Relaxed structures: Fm-3m BaTe(100) on Pm-3m Ca3BiN(100)

2 cells of BaTe(100) on 2 of Ca3BiN(100), with [011] along [001]; the film is strained by −1.8% and −1.8% in the plane and +0.6% along its normal. The learned potential PET-MAD placed the film on the substrate, for up to three pairs of terminations. DFT then relaxed up to 6 Å on each side of the interface, with the rest of the substrate held and the rest of the film rigid, and the same atoms of each slab alone.

The interface (12 Ba, 10 Bi, 30 Ca, 10 N and 12 Te atoms), relaxed in r2SCAN+rVV10:
74
Lattice="0 4.8769 0 -9.7538 0 0 0 0 60.48" pbc="T T F"
Ca -2.958 4.874 7.928
N -2.409 2.435 7.994
Ca -0.311 2.439 8
Bi -9.688 4.876 10.171
Ca -2.73 2.436 10.292
Ca -7.141 2.438 10.435
Bi -4.941 4.874 10.482
Ca -2.431 0 12.738
N -7.326 2.437 12.738
Ca -0.027 2.438 12.681
Ca -7.326 0.001 12.777
Ca -4.856 2.437 12.847
N -2.426 2.437 12.795
Bi -4.877 0 15.195
Bi 0 0 15.195
Ca -7.315 2.438 15.195
Ca -2.438 2.438 15.195
Ca -7.315 0 17.633
Ca -2.438 0 17.633
N -7.315 2.438 17.633
Ca -4.877 2.438 17.633
N -2.438 2.438 17.633
Ca 0 2.438 17.633
Bi -4.877 0 20.071
Bi 0 0 20.071
Ca -7.315 2.438 20.071
Ca -2.438 2.438 20.071
Ca -7.315 0 22.51
Ca -2.438 0 22.51
N -7.315 2.438 22.51
Ca -4.877 2.438 22.51
N -2.438 2.438 22.51
Ca 0 2.438 22.51
Bi -4.877 0 24.948
Bi 0 0 24.948
Ca -7.315 2.438 24.948
Ca -2.438 2.438 24.948
Ca -9.737 2.439 27.313
Ca -7.316 0 27.42
Ca -2.454 0 27.355
N -7.321 2.439 27.401
N -2.445 2.439 27.4
Ca -4.913 2.439 27.461
Bi -0.07 0.001 29.711
Ca -2.283 2.439 29.682
Bi -4.841 0 29.889
Ca -7.558 2.439 29.865
Ca -5.07 2.439 32.108
Ca -7.81 0.002 32.216
N -7.215 2.438 32.342
Te -4.637 0 34.607
Ba -7.214 2.439 34.922
Te -9.592 0 35.002
Ba -2.163 2.438 35
Te -2.258 2.436 38.434
Ba -4.704 4.874 38.401
Te -7.105 2.436 38.521
Ba -9.537 4.874 38.486
Ba -7.12 2.434 41.983
Ba -2.243 2.434 41.983
Te -9.559 4.873 41.983
Te -4.682 4.873 41.983
Te -7.12 2.434 45.516
Te -2.243 2.434 45.516
Ba -9.559 4.873 45.516
Ba -4.682 4.873 45.516
Te -9.554 0.003 49.029
Te -4.677 0.003 49.029
Ba -7.115 2.44 49.05
Ba -2.238 2.44 49.05
Ba -9.552 0 52.466
Ba -4.676 0 52.466
Te -7.115 2.44 52.547
Te -2.238 2.44 52.547

The strained slab of Fm-3m BaTe(100) alone (12 Ba and 12 Te atoms), relaxed in r2SCAN+rVV10:
24
Lattice="0 4.8769 0 -9.7538 0 0 0 0 30.72" pbc="T T F"
Ba -7.129 2.429 6.645
Ba -2.252 2.429 6.645
Te -9.569 4.869 6.564
Te -4.692 4.869 6.564
Te -7.133 2.43 10.081
Te -2.256 2.43 10.081
Ba -9.571 4.867 10.059
Ba -4.694 4.867 10.059
Ba -7.136 2.425 13.593
Ba -2.259 2.425 13.593
Te -9.574 4.864 13.593
Te -4.697 4.864 13.593
Te -7.136 2.425 17.125
Te -2.259 2.425 17.125
Ba -9.574 4.864 17.125
Ba -4.697 4.864 17.125
Te -9.569 4.87 20.638
Te -4.692 4.87 20.638
Ba -7.13 2.43 20.659
Ba -2.253 2.43 20.659
Ba -9.568 4.867 24.076
Ba -4.691 4.867 24.076
Te -7.13 2.431 24.157
Te -2.253 2.431 24.157

The interface (12 Ba, 10 Bi, 30 Ca, 10 N and 12 Te atoms), relaxed in r2SCAN+rVV10:
74
Lattice="0 4.8769 0 -9.7538 0 0 0 0 60.48" pbc="T T F"
Ca -2.229 2.439 7.937
Bi -0.25 4.872 7.905
Ca -7.418 0 10.036
Ca -9.584 2.435 10.076
N -2.609 2.434 10.21
N -7.249 2.434 10.409
Ca -2.311 4.875 10.37
Ca -4.941 2.437 10.554
Ca -7.392 2.436 12.732
Ca -2.379 2.436 12.737
Bi -4.867 4.875 12.744
Bi -0.002 4.875 12.777
Ca -7.315 0 15.173
Ca -2.438 0 15.173
N -7.315 2.438 15.173
Ca -4.877 2.438 15.173
N -2.438 2.438 15.173
Ca 0 2.438 15.173
Bi -4.877 0 17.612
Bi 0 0 17.612
Ca -7.315 2.438 17.612
Ca -2.438 2.438 17.612
Ca -7.315 0 20.05
Ca -2.438 0 20.05
N -7.315 2.438 20.05
Ca -4.877 2.438 20.05
N -2.438 2.438 20.05
Ca 0 2.438 20.05
Bi -4.877 0 22.489
Bi 0 0 22.489
Ca -7.315 2.438 22.489
Ca -2.438 2.438 22.489
Ca -7.315 0 24.927
Ca -2.438 0 24.927
N -7.315 2.438 24.927
Ca -4.877 2.438 24.927
N -2.438 2.438 24.927
Ca 0 2.438 24.927
Ca -2.438 2.438 27.338
Bi -4.886 4.876 27.314
Ca -7.324 2.438 27.36
Bi -9.751 4.876 27.427
N -2.392 2.437 29.628
Ca -7.201 4.875 29.668
Ca -0.087 2.437 29.823
N -7.45 2.437 29.876
Ca -4.723 2.437 29.873
Ca -2.56 4.876 29.862
Bi -5.048 4.875 31.991
Ca -7.03 2.436 32.155
Te -0.052 2.432 33.959
Ba -2.777 4.87 34.587
Ba -7.489 4.871 35.122
Te -5.167 2.432 35.258
Te -2.623 4.868 38.411
Ba -0.253 2.43 38.507
Ba -5.076 2.43 38.559
Te -7.591 4.869 38.568
Te -5.122 2.429 42.036
Te -0.245 2.429 42.036
Ba -7.561 4.868 42.036
Ba -2.684 4.868 42.036
Ba -5.122 2.429 45.568
Ba -0.245 2.429 45.568
Te -7.561 4.868 45.568
Te -2.684 4.868 45.568
Te -5.117 2.436 49.081
Te -0.24 2.436 49.081
Ba -7.555 4.873 49.102
Ba -2.678 4.873 49.102
Ba -5.116 2.433 52.518
Ba -0.239 2.433 52.518
Te -7.555 4.873 52.599
Te -2.678 4.873 52.599
